SrCa3Pd4Cu2Ge6 (Cm)

SrCa3Pd4Cu2Ge6 was built from Ca2Pd2CuGe3 (Amm2; itself a constructed crystal) by replacing 25% of the Ca by Sr in an ordered pattern.

We optimised the atoms and lattice with plane-wave r2SCAN in our DFT code, keeping the symmetry. For comparison we relaxed it with the hybrid HSE06 (our DFT code) and PBEsol (our DFT code).

Computing times, on virtual CPUs of a shared AMD EPYC server
Method | k-points | One run
r2SCAN (our DFT code) | 6×6×4 | 2.9 min on 2 CPUs
r2SCAN (VASP) | 6×6×4 | not given
PBEsol (our DFT code) | 6×6×4 | 3.4 min on 1 CPU
r2SCAN+D3(BJ) (our DFT code) | 6×6×4 | 2.1 min on 2 CPUs
HSE06 (our DFT code) | 6×6×4 | 1.9 min on 12 CPUs
One run is the wall time to compute the 16-atom cell from scratch, at fixed geometry with those k-points, plus any analysis of its bands, orbitals and charges, which differs between methods.

HSE06 tends to make a metal's bands too wide and its moments too large, so a GGA is often nearer to measurement. The density of states is a broadened average over interpolated bands, and can be 20% or more from the value at the Fermi level itself. The k-mesh alone can make changes of about 3% in the density of states, so its trend here is hardly resolved.

data_SrCa3Pd4Cu2Ge6
_symmetry_space_group_name_H-M 'Cm'
_symmetry_Int_Tables_number 8
_cell_length_a 8.656
_cell_length_b 8.51
_cell_length_c 8.845
_cell_angle_alpha 90
_cell_angle_beta 104.13
_cell_angle_gamma 90
loop_
_atom_site_label
_atom_site_fract_x
_atom_site_fract_y
_atom_site_fract_z
Sr1 0 0 0.9994
Ca1 0.5008 0 0.0028
Ca2 0.3971 0.2497 0.5886
Cu1 0.1868 0 0.7297
Cu2 0.6788 0 0.7333
Ge1 0.1132 0 0.4539
Ge2 0.6143 0 0.4593
Ge3 0.2867 0.2504 0.1458
Ge4 0.2132 0.2495 0.8519
Pd1 0.8234 0 0.3026
Pd2 0.3269 0 0.3015
Pd3 0.0752 0.2519 0.2997

Method | Formation energy (eV/atom) | Volume per atom (Å³) | Density of states within 0.4 eV of E_F (states/eV per atom)
r2SCAN | −0.640 | 19.75 | 0.51
HSE06 | −0.655 | 20.13 | 0.39
PBEsol | −0.632 | 19.26 | 0.55

It has no band gap in r2SCAN, and the states at the Fermi level are mainly Ge p and Pd d. It has none in HSE06 either.

At 0 K, PBEsol finds no imaginary vibration at the zone centre.